Relaxed structures from a DFT study of CH3C adsorbed on Si-terminated hexagonal MoSi2(10-11)

They can include metastable forms and reference structures, such as a clean host or a free molecule. Learned potentials proposed many of the starting structures, and made any amorphous part.

A slab (C2H3Mo18Si42), relaxed in rev-vdW-DF2 with the first 27 atoms held:
65
Lattice="10.3614 0 0 -1.1248 10.3002 0 0 0 22.5" pbc="T T F"
Si 4.466 0.665 6
Si 9.451 2.389 6.018
Si 7.545 4.098 6
Si 2.169 5.822 6.018
Si 0.262 7.532 6
Si 5.248 9.255 6.018
Si 1.502 1.751 6.596
Si 4.58 5.184 6.596
Si 7.659 8.617 6.596
Si 7.383 1.099 7.139
Mo 5.476 2.832 7.148
Si 0.1 4.532 7.139
Mo 8.555 6.265 7.148
Si 3.179 7.965 7.139
Mo 1.273 9.699 7.148
Mo 9.818 0.487 7.717
Mo 2.536 3.92 7.717
Mo 5.614 7.354 7.717
Si 3.408 1.566 8.296
Mo 8.417 3.292 8.287
Si 6.487 4.999 8.296
Mo 1.134 6.726 8.287
Si -0.796 8.433 8.296
Mo 4.213 10.159 8.287
Si 0.491 2.657 8.839
Si 3.57 6.09 8.839
Si 6.649 9.524 8.839
Si 7.531 7.237 9.348
Si 1.387 0.375 9.376
Si 6.366 2.092 9.432
Si 4.472 3.806 9.366
Si 9.438 5.537 9.429
Si 2.163 8.982 9.423
Si 8.779 1.464 10.095
Si 1.484 4.915 10.068
Si 4.574 8.354 10.084
Mo 2.33 2.564 10.485
Mo 5.435 5.992 10.475
Mo 8.513 9.39 10.508
Si 4.286 0.848 10.593
Si 7.344 4.266 10.571
Si 0.075 7.668 10.569
Mo 2.515 7.082 11.142
Mo 6.728 0.196 11.207
Mo 9.77 3.637 11.167
Mo 5.247 3.063 11.604
Mo 8.299 6.466 11.614
Mo 1.07 9.93 11.596
Si 6.453 8.13 11.849
Si 0.302 1.285 11.868
Si 3.375 4.719 11.855
Si 7.667 2.456 12.232
Si 3.462 9.272 12.225
Si 0.387 5.889 12.346
Si 3.214 1.75 12.824
Si 6.262 5.166 12.841
Si 4.536 6.867 12.82
Si 1.47 3.48 12.852
Si -0.803 8.675 12.915
Si 7.699 10.246 12.852
C 9.52 6.831 13.421
C 9.139 6.436 14.835
H 9.033 5.341 14.911
H 8.176 6.88 15.13
H -0.459 6.753 15.566

A slab (C2H3Mo18Si42), relaxed in rev-vdW-DF2 with the first 27 atoms held:
65
Lattice="10.3614 0 0 -1.1248 10.3002 0 0 0 22.5" pbc="T T F"
Si 4.466 0.665 6
Si 9.451 2.389 6.018
Si 7.545 4.098 6
Si 2.169 5.822 6.018
Si 0.262 7.532 6
Si 5.248 9.255 6.018
Si 1.502 1.751 6.596
Si 4.58 5.184 6.596
Si 7.659 8.617 6.596
Si 7.383 1.099 7.139
Mo 5.476 2.832 7.148
Si 0.1 4.532 7.139
Mo 8.555 6.265 7.148
Si 3.179 7.965 7.139
Mo 1.273 9.699 7.148
Mo 9.818 0.487 7.717
Mo 2.536 3.92 7.717
Mo 5.614 7.354 7.717
Si 3.408 1.566 8.296
Mo 8.417 3.292 8.287
Si 6.487 4.999 8.296
Mo 1.134 6.726 8.287
Si -0.796 8.433 8.296
Mo 4.213 10.159 8.287
Si 0.491 2.657 8.839
Si 3.57 6.09 8.839
Si 6.649 9.524 8.839
Si 1.401 0.368 9.366
Si 6.358 2.105 9.426
Si 4.475 3.797 9.375
Si 9.436 5.547 9.439
Si 7.549 7.239 9.38
Si 2.159 8.973 9.433
Si 8.765 1.472 10.054
Si 1.474 4.916 10.079
Si 4.556 8.333 10.063
Mo 2.348 2.565 10.488
Mo 5.427 5.978 10.476
Mo 8.497 9.438 10.479
Si 4.274 0.847 10.595
Si 7.371 4.253 10.629
Si 0.064 7.715 10.607
Mo 9.818 3.606 11.133
Mo 6.708 0.158 11.159
Mo 2.492 7.067 11.16
Mo 5.282 3.056 11.615
Mo 8.334 6.505 11.639
Mo 1.04 9.932 11.629
Si 0.324 1.286 11.809
Si 3.457 4.757 11.782
Si 6.419 8.099 11.804
Si 7.634 2.307 12.232
Si 0.371 5.849 12.247
Si 3.454 9.271 12.223
Si 3.244 1.719 12.84
Si 1.651 3.57 12.819
Si 6.285 5.176 12.839
Si 9.346 8.675 12.847
Si 7.538 10.299 12.818
Si 4.551 6.894 12.852
C 9.314 1.932 13.091
C 9.577 2.293 14.555
H 9.616 3.382 14.706
H 0.159 1.864 14.921
H 8.766 1.902 15.194

A slab (C2H3Mo18Si42), relaxed in rev-vdW-DF2 with the first 27 atoms held:
65
Lattice="10.3614 0 0 -1.1248 10.3002 0 0 0 22.5" pbc="T T F"
Si 4.466 0.665 6
Si 9.451 2.389 6.018
Si 7.545 4.098 6
Si 2.169 5.822 6.018
Si 0.262 7.532 6
Si 5.248 9.255 6.018
Si 1.502 1.751 6.596
Si 4.58 5.184 6.596
Si 7.659 8.617 6.596
Si 7.383 1.099 7.139
Mo 5.476 2.832 7.148
Si 0.1 4.532 7.139
Mo 8.555 6.265 7.148
Si 3.179 7.965 7.139
Mo 1.273 9.699 7.148
Mo 9.818 0.487 7.717
Mo 2.536 3.92 7.717
Mo 5.614 7.354 7.717
Si 3.408 1.566 8.296
Mo 8.417 3.292 8.287
Si 6.487 4.999 8.296
Mo 1.134 6.726 8.287
Si -0.796 8.433 8.296
Mo 4.213 10.159 8.287
Si 0.491 2.657 8.839
Si 3.57 6.09 8.839
Si 6.649 9.524 8.839
Si 1.401 0.368 9.366
Si 6.358 2.105 9.426
Si 4.475 3.797 9.375
Si 9.436 5.547 9.44
Si 7.549 7.239 9.38
Si 2.159 8.973 9.433
Si 8.765 1.472 10.053
Si 1.474 4.916 10.079
Si 4.557 8.333 10.062
Mo 2.348 2.565 10.488
Mo 5.427 5.978 10.476
Mo 8.497 9.438 10.479
Si 4.274 0.847 10.595
Si 7.371 4.253 10.628
Si 0.064 7.715 10.607
Mo 9.818 3.605 11.133
Mo 6.708 0.158 11.159
Mo 2.493 7.067 11.16
Mo 5.282 3.056 11.616
Mo 8.334 6.505 11.639
Mo 1.041 9.931 11.629
Si 0.325 1.286 11.808
Si 3.456 4.756 11.782
Si 6.419 8.1 11.804
Si 7.634 2.306 12.232
Si 0.37 5.849 12.246
Si 3.454 9.271 12.223
Si 8.663 -0.001 12.817
Si 3.243 1.72 12.84
Si 1.649 3.571 12.819
Si 6.286 5.176 12.839
Si 9.346 8.675 12.847
Si 4.551 6.893 12.852
C 9.315 1.933 13.09
C 9.578 2.292 14.555
H 9.624 3.381 14.706
H 0.157 1.856 14.921
H 8.763 1.907 15.192

A slab (C2H3Mo18Si42), relaxed in rev-vdW-DF2 with the first 27 atoms held:
65
Lattice="10.3614 0 0 -1.1248 10.3002 0 0 0 22.5" pbc="T T F"
Si 4.466 0.665 6
Si 9.451 2.389 6.018
Si 7.545 4.098 6
Si 2.169 5.822 6.018
Si 0.262 7.532 6
Si 5.248 9.255 6.018
Si 1.502 1.751 6.596
Si 4.58 5.184 6.596
Si 7.659 8.617 6.596
Si 7.383 1.099 7.139
Mo 5.476 2.832 7.148
Si 0.1 4.532 7.139
Mo 8.555 6.265 7.148
Si 3.179 7.965 7.139
Mo 1.273 9.699 7.148
Mo 9.818 0.487 7.717
Mo 2.536 3.92 7.717
Mo 5.614 7.354 7.717
Si 3.408 1.566 8.296
Mo 8.417 3.292 8.287
Si 6.487 4.999 8.296
Mo 1.134 6.726 8.287
Si -0.796 8.433 8.296
Mo 4.213 10.159 8.287
Si 0.491 2.657 8.839
Si 3.57 6.09 8.839
Si 6.649 9.524 8.839
Si 1.393 0.374 9.373
Si 6.374 2.112 9.43
Si 4.467 3.801 9.375
Si 9.435 5.53 9.441
Si 7.546 7.244 9.363
Si 2.163 8.975 9.416
Si 8.783 1.492 10.087
Si 1.457 4.92 10.128
Si 4.57 8.344 10.069
Mo 2.337 2.557 10.506
Mo 5.409 5.984 10.487
Mo 8.51 9.437 10.475
Si 4.28 0.834 10.573
Si 7.376 4.288 10.601
Si 0.053 7.702 10.553
Mo 6.716 0.19 11.181
Mo 9.793 3.619 11.248
Mo 2.488 7.066 11.155
Mo 5.267 3.041 11.614
Mo 8.322 6.524 11.58
Mo 1.074 9.889 11.602
Si 0.339 1.241 11.838
Si 3.437 4.763 11.816
Si 6.45 8.141 11.81
Si 7.645 2.403 12.226
Si 3.485 9.248 12.213
Si 0.356 5.954 12.319
Si 6.323 5.179 12.833
Si 9.41 8.591 12.815
Si 7.651 10.297 12.824
Si 3.344 1.588 12.868
Si 1.75 3.329 12.906
Si 4.55 6.871 12.85
C 0.253 4.347 13.268
H 8.937 4.812 14.546
C 9.884 4.248 14.592
H 9.639 3.2 14.832
H 0.122 4.659 15.421
